Relaxed point defects in AlIn3As4 (I-42m)

Each is one defect in a periodic cell, named by the atoms that it adds and removes. Nearby atoms may have rearranged, and its site needn't be the most stable one. Unless it was free, the lattice is the bulk crystal's, which may come from another functional.

One As vacancy (Al6As23In18, charge +3), relaxed in r2SCAN:
47
Lattice="2.9983 -8.9949 -5.9881 2.9983 8.9949 -5.9881 8.9949 -2.9983 5.9881" pbc="T T T"
In 6.007 -3.02 -9.045
In 9.307 -0.258 -8.661
In 5.745 3.302 -8.671
As 4.397 -4.418 -7.451
As 7.517 -1.605 -7.397
As 4.395 1.523 -7.404
In 6.328 -5.674 -6.272
Al 3.04 -2.956 -6.005
Al 9.018 -2.991 -5.981
In 6.013 0.022 -5.945
In 11.993 -0.032 -5.932
Al 8.981 2.98 -5.95
In 5.96 5.971 -5.931
As 4.422 -1.553 -4.557
As 4.415 4.371 -4.553
As 7.626 -4.365 -4.472
As 13.53 -4.435 -4.538
As 10.392 -1.553 -4.543
As 7.583 1.567 -4.536
In 9.061 -6.011 -3.001
In 11.943 -2.986 -3.02
In 5.983 -2.931 -2.996
In 2.973 0.027 -3.048
In 8.988 0.005 -2.962
In 6.022 2.989 -2.998
In 8.971 5.958 -3.035
As 10.534 -10.535 -1.482
As 1.468 -1.464 -1.479
As 7.479 -7.364 -1.388
As 10.586 -4.573 -1.433
As 4.631 -4.524 -1.392
As 7.414 -1.414 -1.417
As 4.572 1.382 -1.447
As 10.584 1.427 -1.441
As 7.411 4.578 -1.429
Al 11.647 5.643 -0.372
In 8.983 -3.013 -0.029
Al 6.028 0.018 0.002
Al 11.968 -0.006 -0.014
In 8.973 2.968 -0.026
As 10.61 -7.423 1.376
As 7.427 -4.576 1.413
As 4.564 -1.411 1.39
As 10.557 -1.439 1.388
As 7.432 1.411 1.436
In 8.978 -6.023 2.949
In 9.025 -0.032 2.941

One As vacancy (Al6As23In18, charge -3), relaxed in r2SCAN:
47
Lattice="2.9983 -8.9949 -5.9881 2.9983 8.9949 -5.9881 8.9949 -2.9983 5.9881" pbc="T T T"
In 6.227 2.256 -9.333
In 5.995 -2.951 -8.921
As 7.655 -1.452 -7.49
As 4.412 1.586 -7.392
As 4.504 -4.486 -7.348
Al 3.012 -3.087 -5.981
Al 8.936 -2.983 -5.995
In 5.986 -0.024 -5.993
Al 3.005 3.001 -5.964
Al 3.111 -8.534 -5.818
In 5.659 -6.612 -5.791
As 7.465 -4.539 -4.713
As 13.656 -4.308 -4.569
As 4.423 -1.62 -4.551
As 7.6 1.587 -4.57
As 4.42 4.471 -4.559
As 10.427 -1.597 -4.547
In 5.791 -8.461 -3.143
In 8.949 -5.957 -3.052
In 5.99 -3.144 -3.026
In 3.028 -0.028 -2.975
In 8.999 -0.007 -2.994
In 6.007 3.016 -3.017
In 12.008 -3.025 -2.944
As 10.537 -10.507 -1.472
As 4.479 -4.741 -1.55
As 7.418 -1.495 -1.461
As 4.627 1.42 -1.469
As 7.476 -7.373 -1.371
As 10.574 -4.631 -1.42
As 10.579 1.439 -1.419
As 7.418 4.623 -1.441
As 1.376 -1.284 -1.325
In 3.035 -2.998 -0.093
Al 5.996 -0.032 -0.055
Al 6.016 -5.937 -0.021
In 9.02 -3.016 0.012
In 9.041 3.083 0.021
In 9.047 -8.94 0.055
As 4.442 -1.29 1.42
As 7.418 1.445 1.384
As 7.42 -4.551 1.481
As 10.57 -1.412 1.459
As 10.732 -7.54 1.559
In 9.092 -5.98 3.043
In 5.927 -2.884 2.954
In 8.994 0.086 3.005

One As vacancy (Al6As23In18, charge +1), relaxed in r2SCAN:
47
Lattice="2.9983 -8.9949 -5.9881 2.9983 8.9949 -5.9881 8.9949 -2.9983 5.9881" pbc="T T T"
In 6.059 -3.048 -8.909
As 7.605 -1.449 -7.511
As 4.517 1.598 -7.492
As 4.445 -4.49 -7.346
Al 8.995 -2.931 -6.055
Al 3.018 -3.014 -5.972
In 5.996 -0.006 -5.987
In 11.967 -0.007 -5.984
Al 3.051 3.003 -6.046
In 5.991 5.979 -5.947
In 6.023 -6.016 -5.833
As 13.55 -4.487 -4.491
As 7.606 -4.356 -4.532
As 4.437 -1.579 -4.543
As 10.406 -1.572 -4.548
As 7.557 1.581 -4.533
As 4.423 4.394 -4.542
In 5.782 -8.61 -3.166
In 3.285 -6.14 -3.081
In 9.016 -5.958 -2.959
In 6.014 -2.97 -2.959
In 11.997 -2.964 -2.982
In 3.015 0.028 -3.023
In 8.981 0.007 -2.988
In 12.022 2.914 -3.031
In 5.977 2.983 -2.957
In 8.908 6.029 -3.023
As 10.547 -10.548 -1.48
As 1.465 -1.471 -1.485
As 7.407 -7.386 -1.431
As 4.6 -4.561 -1.413
As 10.614 -4.567 -1.411
As 7.432 -1.412 -1.396
As 4.536 1.404 -1.366
As 10.576 1.417 -1.434
As 7.41 4.577 -1.422
Al 11.664 5.638 -0.319
Al 6.009 -5.977 0.031
In 9.01 -3.006 0.01
Al 5.989 -0.02 0.024
In 8.962 2.96 0.004
As 10.675 -7.535 1.423
As 10.617 -1.413 1.385
As 7.433 -4.556 1.463
As 4.445 -1.312 1.456
As 7.403 1.416 1.469
In 9.055 -0.002 2.96

One As vacancy (Al6As23In18, charge -1), relaxed in r2SCAN:
47
Lattice="2.9983 -8.9949 -5.9881 2.9983 8.9949 -5.9881 8.9949 -2.9983 5.9881" pbc="T T T"
In 5.988 2.377 -9.55
In 6.038 -3.051 -8.843
As 7.666 -1.35 -7.622
As 4.438 1.583 -7.462
As 4.541 -4.582 -7.203
Al 9.017 -2.85 -6.097
In 6.002 -0.001 -6.025
Al 3.014 2.995 -6.006
Al 3.049 -3.049 -5.936
Al 14.804 -2.831 -5.697
In 6.11 -6.267 -5.58
As 7.65 -4.303 -4.601
As 10.464 -1.541 -4.582
As 7.574 1.583 -4.563
As 4.409 4.425 -4.554
As 4.441 -1.566 -4.525
As 13.508 -4.521 -4.446
In 6.005 -8.546 -3.428
In 9.015 -5.912 -2.996
In 5.972 -3.074 -2.97
In 9.003 -0.006 -3.022
In 5.996 3.006 -3.004
In 11.957 -3.016 -2.942
In 3.009 0.008 -2.934
In 12.001 3.066 -2.908
As 4.423 -4.791 -1.67
As 7.398 -7.357 -1.486
As 10.539 -10.531 -1.419
As 10.604 -4.609 -1.367
As 7.454 -1.472 -1.448
As 4.624 1.426 -1.397
As 10.555 1.427 -1.42
As 7.414 4.598 -1.434
As 1.357 -1.267 -1.271
Al 5.933 -5.962 -0.075
In 2.98 -3.077 -0.131
In 8.991 -8.883 -0.024
In 9.017 -3.012 0.038
Al 6.038 -0.052 -0.029
In 8.949 2.976 0.024
As 4.517 -1.441 1.333
As 7.389 -4.575 1.421
As 10.597 -1.418 1.449
As 10.611 -7.434 1.498
As 7.405 1.394 1.484
In 5.965 -2.959 2.98
In 9.059 0.024 3.058

One As vacancy (Al6As23In18, charge -2, atomic moments summing to 0.5 μB), relaxed in r2SCAN:
47
Lattice="2.9983 -8.9949 -5.9881 2.9983 8.9949 -5.9881 8.9949 -2.9983 5.9881" pbc="T T T"
Al 5.894 0.239 -11.757
In 6.153 2.267 -9.482
In 6.021 -3.015 -8.881
As 7.654 -1.405 -7.555
As 4.439 1.591 -7.443
As 4.523 -4.533 -7.274
Al 8.989 -2.902 -6.049
In 5.99 -0.012 -6.013
Al 3.013 2.995 -5.996
Al 3.035 -3.07 -5.945
In 5.977 -6.344 -5.657
As 7.596 -4.381 -4.63
As 10.452 -1.562 -4.564
As 7.59 1.585 -4.574
As 4.416 4.445 -4.567
As 13.547 -4.451 -4.496
As 4.432 -1.588 -4.527
In 5.845 -8.468 -3.299
In 8.993 -5.935 -3.01
In 5.982 -3.095 -2.982
In 8.999 -0.004 -3.01
In 6.005 3.012 -3.023
In 11.977 -3.017 -2.936
In 3.015 -0.003 -2.945
As 4.449 -4.768 -1.617
As 10.524 -10.527 -1.454
As 7.428 -7.367 -1.438
As 10.594 -4.621 -1.38
As 7.438 -1.474 -1.442
As 4.635 1.43 -1.437
As 10.564 1.432 -1.422
As 7.413 4.608 -1.442
As 1.36 -1.28 -1.302
Al 5.976 -5.945 -0.054
In 3.012 -3.036 -0.116
In 9.019 -8.908 0.009
In 9.018 -3.013 0.031
Al 6.009 -0.04 -0.03
In 8.974 3.012 0.017
As 4.45 -1.345 1.382
As 7.409 1.41 1.447
As 10.689 -7.515 1.53
As 7.401 -4.562 1.452
As 10.589 -1.415 1.451
In 5.929 -2.916 2.956
In 9.033 0.042 3.039
In 9.052 -5.966 3.053

One As vacancy (Al6As23In18, charge -4, atomic moments summing to 0.5 μB), relaxed in r2SCAN:
47
Lattice="2.9983 -8.9949 -5.9881 2.9983 8.9949 -5.9881 8.9949 -2.9983 5.9881" pbc="T T T"
In 5.98 -2.946 -8.923
As 7.648 -1.497 -7.459
As 4.479 -4.453 -7.357
As 4.446 1.618 -7.423
Al 8.95 -2.996 -5.97
In 5.992 -0.013 -6.008
Al 3.014 2.989 -5.97
Al 3.249 -8.564 -5.712
In 5.57 -6.546 -5.717
As 7.486 -4.537 -4.694
As 13.663 -4.301 -4.57
As 4.424 -1.599 -4.556
As 10.447 -1.575 -4.561
As 7.593 1.596 -4.564
As 4.418 4.465 -4.552
In 3.27 -6.618 -3.429
In 5.671 -8.598 -3.287
In 8.919 -5.99 -3.026
In 5.999 -3.132 -3.034
In 12.022 -3.002 -2.953
In 9.013 0.002 -3.002
In 5.99 3.007 -2.987
In 3.03 -0.024 -2.949
As 4.49 -4.732 -1.559
As 7.42 -1.473 -1.47
As 10.611 -10.559 -1.399
As 7.39 -7.456 -1.446
As 10.559 -4.604 -1.439
As 4.586 1.447 -1.412
As 10.585 1.445 -1.416
As 7.432 4.616 -1.431
As 1.38 -1.302 -1.319
Al 6.018 -5.964 -0.052
In 3.055 -3.008 -0.089
In 9.05 -8.918 0.003
Al 11.985 -6.045 -0.008
In 9.008 -3.008 0.013
Al 5.986 -0.035 -0.046
In 9.039 3.074 0.049
As 4.502 -1.352 1.425
As 7.41 1.429 1.402
As 10.68 -7.472 1.52
As 7.41 -4.571 1.456
As 10.569 -1.413 1.465
In 9.089 -5.96 3.025
In 5.99 -2.894 2.983
In 8.983 0.065 3.031

One Al vacancy (Al5As24In18, charge -3), loosely relaxed in r2SCAN:
47
Lattice="2.9983 -8.9949 -5.9881 2.9983 8.9949 -5.9881 8.9949 -2.9983 5.9881" pbc="T T T"
In 5.896 -2.954 -9.047
As 7.576 -1.582 -7.462
As 4.421 1.577 -7.453
As 4.425 -4.444 -7.423
Al 3.002 -3.033 -5.99
Al 9.001 -2.989 -6.011
In 6.005 0.001 -6.02
Al 3.001 2.98 -5.987
In 5.928 -6.07 -5.904
As 4.255 -7.744 -4.743
As 13.736 -4.274 -4.715
As 7.574 -4.426 -4.574
As 4.422 -1.572 -4.561
As 10.433 -1.58 -4.562
As 4.417 4.43 -4.561
As 7.576 1.582 -4.55
In 5.925 -8.91 -3.089
In 3.094 -6.075 -3.085
In 12.069 -3.091 -3.073
In 8.993 -6.001 -2.987
In 6.001 -3.008 -2.998
In 9.032 0.006 -2.992
In 5.986 3.02 -2.982
In 2.929 -0.098 -2.922
As 7.398 -7.422 -1.431
As 4.574 -4.59 -1.435
As 10.582 -4.569 -1.427
As 7.429 -1.417 -1.429
As 4.558 1.422 -1.439
As 10.583 1.441 -1.415
As 7.447 4.577 -1.425
As 10.706 -10.712 -1.262
As 1.28 -1.276 -1.256
In 9.052 -9.043 -0.093
In 2.941 -2.947 -0.094
Al 6.02 -5.974 0.015
In 9.004 -3.002 0.037
Al 5.973 0.004 -0.001
In 9.065 3.06 0.105
As 10.566 -7.432 1.437
As 4.56 -1.431 1.425
As 7.421 1.418 1.43
As 7.426 -4.573 1.487
As 10.574 -1.419 1.471
In 9.11 -5.941 3.07
In 6.055 -2.887 3.06
In 8.893 -0.068 3.072

One Al vacancy (Al5As24In18, charge -2, atomic moments summing to 0.6 μB), relaxed in r2SCAN:
47
Lattice="2.9983 -8.9949 -5.9881 2.9983 8.9949 -5.9881 8.9949 -2.9983 5.9881" pbc="T T T"
In 5.889 -2.941 -9.046
As 7.577 -1.582 -7.472
As 4.426 1.575 -7.461
As 4.444 -4.444 -7.412
Al 3 -3.036 -5.992
Al 9.005 -2.982 -6.012
In 6.002 -0.004 -6.024
Al 3.008 2.987 -6.006
In 5.943 -6.058 -5.877
As 4.276 -7.723 -4.737
As 13.715 -4.274 -4.726
As 7.592 -4.414 -4.569
As 4.428 -1.582 -4.568
As 4.405 4.439 -4.562
As 10.439 -1.59 -4.548
As 7.569 1.578 -4.55
In 5.922 -8.896 -3.067
In 3.105 -6.078 -3.068
In 12.072 -3.107 -3.06
In 8.995 -6.003 -2.976
In 6.002 -3.009 -2.994
In 9.025 0.007 -2.986
In 5.982 3.017 -2.98
In 2.95 -0.081 -2.942
As 7.412 -7.432 -1.421
As 4.572 -4.584 -1.428
As 10.577 -4.57 -1.417
As 7.426 -1.42 -1.423
As 4.549 1.432 -1.431
As 10.576 1.449 -1.418
As 7.441 4.567 -1.419
As 10.665 -10.672 -1.345
As 1.305 -1.3 -1.319
In 2.945 -2.951 -0.058
In 9.045 -9.042 -0.032
Al 6.009 -5.987 0.021
In 9.004 -3 0.038
Al 5.969 -0.002 -0.002
In 9.057 3.05 0.124
As 10.583 -7.444 1.448
As 4.542 -1.416 1.433
As 7.406 1.411 1.433
As 7.416 -4.58 1.472
As 10.59 -1.413 1.454
In 9.08 -5.953 3.049
In 6.026 -2.937 3.041
In 8.946 -0.043 3.047

One In vacancy (Al6As24In17, charge -3), loosely relaxed in r2SCAN:
47
Lattice="2.9983 -8.9949 -5.9881 2.9983 8.9949 -5.9881 8.9949 -2.9983 5.9881" pbc="T T T"
Al 6.011 -0.002 -11.955
In 6.109 -2.929 -8.871
In 8.919 -0.098 -8.879
In 5.906 2.926 -8.863
As 4.422 -4.411 -7.407
As 7.429 -1.419 -7.175
As 4.57 1.436 -7.174
Al 8.961 -2.971 -6.067
In 6.001 -6.019 -5.984
In 11.974 0.004 -5.964
In 5.999 5.975 -5.987
Al 3.044 -2.963 -5.911
Al 8.943 2.959 -5.943
As 4.585 -1.42 -4.796
As 7.403 1.412 -4.827
As 7.579 -4.418 -4.562
As 4.419 -7.575 -4.511
As 13.589 -4.406 -4.504
As 10.414 -1.605 -4.541
As 4.393 4.431 -4.542
In 5.893 -2.937 -3.106
In 3.081 -0.094 -3.111
In 8.908 0.093 -3.13
In 6.085 2.915 -3.132
In 8.992 -5.985 -2.985
In 11.995 2.998 -2.99
In 12.068 -2.884 -2.892
As 4.595 -4.564 -1.453
As 7.406 -1.415 -1.488
As 4.577 1.421 -1.479
As 10.535 1.417 -1.46
As 7.41 4.543 -1.461
As 10.577 -10.569 -1.423
As 7.411 -7.415 -1.431
As 10.597 -4.58 -1.429
As 1.444 -1.402 -1.446
Al 12.025 -0.02 -0.08
In 8.997 -2.977 -0.039
Al 5.993 -0.001 -0.037
In 9.024 3.027 0.016
As 7.425 -4.57 1.413
As 4.566 -1.404 1.441
As 10.579 -1.416 1.419
As 7.417 1.423 1.427
As 10.588 -7.435 1.457
In 5.997 -3.005 2.988
In 9.017 0.003 2.992

One In vacancy (Al6As24In17, charge -2, atomic moments summing to 0.6 μB), relaxed in r2SCAN:
47
Lattice="2.9983 -8.9949 -5.9881 2.9983 8.9949 -5.9881 8.9949 -2.9983 5.9881" pbc="T T T"
Al 6.005 -0.002 -11.952
In 6.098 -2.939 -8.874
In 8.937 -0.091 -8.895
In 5.958 2.947 -8.888
As 4.42 -4.406 -7.406
As 4.51 1.491 -7.259
As 7.458 -1.44 -7.221
In 6.006 -6.019 -6
Al 8.965 -2.981 -6.042
In 11.966 -0.003 -5.962
Al 3.016 2.989 -5.999
In 6.003 5.974 -5.987
Al 3.045 -2.968 -5.896
Al 8.953 2.962 -5.92
As 4.575 -1.403 -4.811
As 7.403 1.421 -4.827
As 7.566 -4.412 -4.567
As 4.43 -7.578 -4.521
As 13.588 -4.422 -4.51
As 10.395 -1.592 -4.533
As 4.415 4.427 -4.527
In 5.893 -2.917 -3.109
In 3.079 -0.109 -3.1
In 8.9 0.104 -3.112
In 6.099 2.913 -3.114
In 8.982 -5.99 -2.986
In 8.991 5.99 -2.995
In 12.045 -2.936 -2.914
As 7.411 -1.415 -1.496
As 4.578 1.419 -1.492
As 10.555 1.405 -1.459
As 7.415 4.542 -1.45
As 10.57 -10.569 -1.419
As 7.404 -7.412 -1.426
As 4.614 -4.558 -1.449
As 10.587 -4.592 -1.424
As 1.442 -1.403 -1.433
In 9 -2.974 -0.037
Al 5.991 0.001 -0.045
In 9.021 3.012 0.015
As 7.437 -4.56 1.417
As 4.575 -1.408 1.43
As 10.578 -1.424 1.437
As 7.413 1.421 1.423
As 10.572 -7.441 1.454
In 9.002 -5.992 3.006
In 9.008 0.006 3.002

One interstitial As atom (Al6As25In18, charge +1), relaxed in r2SCAN:
49
Lattice="2.9983 -8.9949 -5.9881 2.9983 8.9949 -5.9881 8.9949 -2.9983 5.9881" pbc="T T T"
In 5.944 -2.933 -8.974
In 8.967 0.015 -8.963
As 4.444 -4.404 -7.4
As 7.546 -1.552 -7.409
As 4.443 1.616 -7.412
In 5.992 -5.998 -5.991
Al 3.018 -3.02 -5.988
Al 8.961 -2.978 -6.003
In 5.964 0 -6.005
Al 3.086 3.014 -5.963
In 5.993 6.007 -5.96
Al 14.947 -2.976 -5.949
As 4.423 -7.564 -4.559
As 7.615 -4.462 -4.576
As 4.431 -1.59 -4.558
As 10.398 -1.55 -4.595
As 7.464 1.675 -4.624
As 13.51 -4.317 -4.474
As 4.398 4.479 -4.508
In 8.953 0.113 -3.215
In 6.013 -3.071 -3.079
In 9.025 -6.056 -3.029
In 3.028 -5.989 -2.999
In 5.96 3.049 -2.957
In 8.955 6.05 -2.963
In 11.903 -2.887 -2.911
In 3.085 -0.115 -2.875
As 10.598 -4.64 -1.452
As 10.546 -10.558 -1.405
As 7.408 -7.397 -1.441
As 4.568 -4.527 -1.443
As 1.38 -1.428 -1.378
As 7.305 -1.409 -1.426
As 4.59 1.441 -1.407
As 10.575 1.594 -1.416
As 7.393 4.615 -1.418
As 9.588 -0.646 -0.606
Al 5.97 -5.98 -0.052
In 8.972 -8.974 -0.019
In 8.974 -3.268 0.049
Al 5.963 0.031 0.045
In 8.979 3.118 0.055
As 10.592 -7.442 1.407
As 7.478 1.398 1.421
As 7.314 -4.622 1.505
As 4.545 -1.396 1.455
As 10.601 -1.47 1.604
In 9.083 -5.961 2.92
In 8.995 0.007 3.075

One interstitial As atom (Al6As25In18, charge -1), loosely relaxed in r2SCAN:
49
Lattice="2.9983 -8.9949 -5.9881 2.9983 8.9949 -5.9881 8.9949 -2.9983 5.9881" pbc="T T T"
In 5.988 -2.975 -9.015
In 8.977 0.011 -8.935
In 5.909 2.981 -8.908
As 4.469 -4.431 -7.458
As 7.581 -1.621 -7.406
As 4.47 1.504 -7.252
In 5.991 -6.009 -5.963
Al 3.077 -3.009 -6.038
Al 8.961 -3.047 -5.976
Al 2.99 -8.923 -5.948
In 6.046 -0.1 -5.934
In 11.966 0.007 -5.874
Al 8.941 2.999 -5.897
In 5.996 5.991 -5.929
As 4.394 4.424 -4.55
As 4.406 -7.534 -4.49
As 7.565 -4.469 -4.512
As 13.567 -4.276 -4.462
As 4.451 -1.654 -4.5
As 10.348 -1.639 -4.548
As 7.54 1.57 -4.486
In 8.948 0.009 -2.956
In 5.939 2.975 -2.973
In 8.915 -6.017 -2.852
In 5.97 -3.101 -2.931
In 11.957 -2.913 -2.886
In 3.033 -0.075 -2.94
As 11.44 0.868 -2.295
As 7.342 4.637 -1.482
As 10.567 -10.508 -1.388
As 4.522 -4.619 -1.363
As 10.565 -4.578 -1.385
As 7.367 -1.487 -1.427
As 4.578 1.399 -1.387
As 7.348 -7.429 -1.308
As 1.431 -1.386 -1.326
As 9.656 1.007 -0.468
In 9.002 -2.973 0.035
Al 6.031 0.011 0.035
Al 11.941 0.037 0.012
In 8.849 3.305 0.163
As 10.667 -7.377 1.382
As 7.375 -4.509 1.458
As 10.634 -1.502 1.509
As 4.563 -1.381 1.457
As 7.326 1.474 1.549
In 9.108 -5.809 2.913
In 5.995 -2.92 3.036
In 9.011 0.004 2.953

One interstitial As atom (Al6As25In18, charge -3), relaxed in r2SCAN:
49
Lattice="2.9983 -8.9949 -5.9881 2.9983 8.9949 -5.9881 8.9949 -2.9983 5.9881" pbc="T T T"
In 5.824 -3.049 -8.978
In 9.022 -0.083 -8.946
As 4.422 1.525 -7.507
As 7.566 -1.662 -7.441
As 4.811 -4.709 -7.066
In 6.038 -0.007 -6.061
Al 8.963 -3.031 -5.956
In 12.009 -0.062 -5.983
In 5.932 5.962 -6.047
In 6.345 -6.264 -5.805
As 13.789 -4.225 -4.787
As 4.449 -1.629 -4.72
As 4.508 -7.669 -4.564
As 7.59 1.565 -4.585
As 4.369 4.409 -4.579
As 10.444 -1.649 -4.532
As 7.735 -4.502 -4.433
In 2.997 -0.009 -3.246
In 2.994 -6.05 -3.125
In 5.971 -3.088 -3.12
In 9.027 -0.026 -3.003
In 6.005 3.018 -3.016
In 11.921 -3.216 -2.925
In 8.909 6.013 -2.91
In 9.266 -5.902 -2.795
As 12.039 -5.918 -2.771
As 10.622 -10.46 -1.566
As 7.322 -1.451 -1.564
As 1.494 -1.415 -1.617
As 4.599 1.295 -1.596
As 4.54 -4.62 -1.499
As 7.472 -7.433 -1.447
As 10.578 1.446 -1.449
As 7.398 4.542 -1.355
As 10.297 -4.24 -0.942
Al 12.046 -6.002 -0.293
Al 5.916 -0.112 -0.155
Al 0.134 0.1 -0.248
Al 5.993 -6.02 -0.056
Al 12.006 -0.033 -0.086
In 8.686 -2.735 0.248
In 9.022 2.99 0.188
As 10.621 -7.399 1.305
As 7.241 1.278 1.284
As 4.532 -1.494 1.374
As 7.263 -4.576 1.504
As 10.523 -1.249 1.455
In 8.997 -6.019 2.885
In 9.104 0.295 3.06

One interstitial As atom (Al6As25In18, charge +2, atomic moments summing to 0.5 μB), loosely relaxed in r2SCAN:
49
Lattice="2.9983 -8.9949 -5.9881 2.9983 8.9949 -5.9881 8.9949 -2.9983 5.9881" pbc="T T T"
In 6.002 -3.015 -9.005
In 8.975 -0.023 -9.004
As 4.431 1.556 -7.452
As 4.472 -4.399 -7.387
As 7.55 -1.581 -7.443
In 5.995 -6.027 -5.966
Al 8.963 -2.992 -6.022
Al 14.986 -2.991 -5.98
In 5.985 -0.019 -6.018
In 11.962 -0.011 -5.985
Al 3.101 2.988 -6.011
Al 8.966 2.968 -6.023
In 6.011 5.957 -5.99
As 4.416 -7.582 -4.559
As 7.567 -4.423 -4.579
As 4.421 -1.594 -4.575
As 10.408 -1.61 -4.59
As 7.54 1.567 -4.601
As 4.428 4.414 -4.553
As 13.59 -4.394 -4.525
In 8.98 -0.014 -3.103
In 3.018 -6.008 -2.997
In 5.991 -3.016 -3.012
In 11.973 -2.987 -3.006
In 5.987 2.96 -3.03
In 8.892 -5.894 -2.889
In 3.106 -0.136 -2.869
As 10.611 1.466 -1.532
As 7.351 4.614 -1.509
As 10.511 -10.622 -1.403
As 7.393 -7.456 -1.436
As 4.578 -4.581 -1.45
As 10.604 -4.586 -1.435
As 1.402 -1.448 -1.392
As 7.427 -1.428 -1.448
As 4.587 1.437 -1.425
Al 11.993 -6.024 -0.002
In 8.971 -3.086 -0.023
Al 5.954 -0.024 -0.02
In 8.979 3.221 -0.04
As 9.273 0.282 0.283
As 10.588 -7.468 1.402
As 7.366 -4.598 1.415
As 4.551 -1.427 1.411
As 7.343 1.473 1.448
As 10.615 -1.52 1.466
In 9.108 -5.893 2.85
In 5.974 -2.988 2.948
In 8.98 -0.004 3.195

One interstitial As atom (Al6As25In18, charge -2, atomic moments summing to 0.5 μB), loosely relaxed in r2SCAN:
49
Lattice="2.9983 -8.9949 -5.9881 2.9983 8.9949 -5.9881 8.9949 -2.9983 5.9881" pbc="T T T"
In 5.902 -3.044 -8.955
In 9.022 -0.063 -8.973
As 4.434 1.543 -7.483
As 7.589 -1.635 -7.433
As 4.779 -4.682 -7.117
In 6.039 -0.004 -6.051
Al 8.985 -3.028 -5.966
In 12.01 -0.066 -5.979
In 5.965 5.963 -6.045
In 6.345 -6.26 -5.884
As 13.735 -4.295 -4.713
As 4.438 -1.614 -4.703
As 4.504 -7.642 -4.585
As 7.604 1.575 -4.6
As 4.39 4.412 -4.585
As 7.709 -4.5 -4.475
As 10.45 -1.651 -4.528
In 2.968 -0.017 -3.224
In 3.009 -6.046 -3.103
In 5.963 -3.088 -3.133
In 9.032 -0.011 -3.024
In 6.024 3.015 -3.039
In 11.947 -3.173 -2.899
In 8.937 6.003 -2.938
In 9.183 -5.942 -2.821
As 11.99 -5.937 -2.603
As 1.487 -1.426 -1.579
As 7.294 -1.405 -1.604
As 4.616 1.29 -1.626
As 10.616 -10.505 -1.523
As 4.56 -4.614 -1.498
As 10.579 1.446 -1.459
As 7.465 -7.45 -1.437
As 7.407 4.548 -1.385
As 10.295 -4.267 -1.002
Al 12.024 -6.017 -0.19
Al 0.114 0.05 -0.188
Al 6.011 -6.008 -0.057
Al 5.922 -0.083 -0.144
Al 12.001 -0.019 -0.074
In 8.672 -2.702 0.149
In 9.01 2.986 0.124
As 10.606 -7.417 1.341
As 7.275 1.31 1.303
As 4.553 -1.479 1.376
As 10.51 -1.281 1.429
As 7.315 -4.561 1.468
In 9 -6.006 2.902
In 9.068 0.225 3.067

One interstitial In atom (Al6As24In19, charge +3), relaxed in r2SCAN:
49
Lattice="2.9983 -8.9949 -5.9881 2.9983 8.9949 -5.9881 8.9949 -2.9983 5.9881" pbc="T T T"
Al 5.991 0.024 -11.954
In 6.017 -2.988 -8.97
In 8.969 -0.005 -8.996
As 4.47 -4.386 -7.382
As 7.57 -1.564 -7.419
As 4.444 1.572 -7.434
In 5.98 -6.024 -5.971
Al 3.002 -3.023 -5.976
Al 8.989 -2.979 -6.023
In 6.006 0.002 -6.015
Al 3.124 3.007 -5.992
In 6.008 5.981 -5.975
As 7.609 -4.448 -4.605
As 4.415 -1.556 -4.584
As 10.445 -1.61 -4.594
As 7.536 1.609 -4.6
As 4.416 -7.568 -4.547
As 13.608 -4.388 -4.51
As 4.432 4.445 -4.532
In 8.993 0.004 -3.187
In 5.912 -3.131 -3.136
In 3.018 -6.002 -2.982
In 12.013 -2.964 -3.004
In 5.997 3.003 -3.018
In 8.902 -5.903 -2.877
In 3.078 -0.14 -2.858
As 10.643 -4.59 -1.457
As 7.373 -1.464 -1.478
As 10.608 1.467 -1.464
As 7.383 4.608 -1.479
As 10.537 -10.602 -1.404
As 7.407 -7.455 -1.432
As 4.579 -4.57 -1.424
As 1.388 -1.447 -1.378
As 4.566 1.461 -1.448
In 8.996 -8.99 0
Al 5.996 -6.017 -0.039
In 9.002 -3.181 0.004
Al 5.88 -0.004 -0.006
In 9.001 -0.007 -0.006
In 8.998 3.207 -0.002
As 10.591 -7.452 1.423
As 4.545 -1.426 1.442
As 7.354 -4.598 1.451
As 10.624 -1.456 1.473
As 7.39 1.457 1.456
In 9.101 -5.9 2.868
In 5.979 -2.97 2.986
In 9.005 0.003 3.185

One interstitial In atom (Al6As24In19, charge +1), relaxed in r2SCAN:
49
Lattice="2.9983 -8.9949 -5.9881 2.9983 8.9949 -5.9881 8.9949 -2.9983 5.9881" pbc="T T T"
In 6.218 -2.868 -8.798
As 4.473 1.556 -7.457
As 4.414 -4.453 -7.425
As 7.683 -1.405 -7.29
Al 3.047 2.939 -6.063
In 6.015 -6.01 -5.994
Al 3.012 -3.003 -5.998
Al 3.025 8.937 -5.964
Al 8.988 -2.954 -5.929
In 11.942 0.019 -5.921
In 5.981 0.053 -5.918
As 4.438 -7.588 -4.577
As 7.573 -4.419 -4.56
As 4.431 -1.589 -4.557
As 4.467 4.428 -4.574
As 13.588 -4.461 -4.532
As 10.43 -1.593 -4.489
As 7.607 1.592 -4.533
In 6.056 -8.946 -3.022
In 3.039 -6.001 -3.024
In 9.007 -5.974 -2.996
In 6.007 -3.001 -2.998
In 12.019 -3.028 -2.979
In 3.006 -0.043 -2.987
In 8.977 -0.025 -2.981
In 5.972 2.954 -3.032
As 7.252 4.718 -1.571
As 4.574 1.414 -1.45
As 10.573 1.441 -1.488
As 7.448 -7.4 -1.428
As 4.591 -4.584 -1.45
As 10.589 -4.581 -1.43
As 1.415 -1.445 -1.444
As 7.415 -1.434 -1.423
As 10.412 -10.72 -1.287
In 8.84 3.192 -0.241
Al 5.999 -5.996 -0.017
In 3.027 -2.999 -0.041
In 8.994 -3.023 -0.018
Al 6.002 0.011 -0.029
As 10.604 -7.433 1.416
As 7.42 -4.585 1.417
As 10.558 -1.473 1.448
As 4.574 -1.395 1.39
As 7.409 1.45 1.41
In 10.424 1.543 1.542
In 9.017 -6.005 2.941
In 5.972 -2.995 2.901
In 8.79 -0.22 3.148
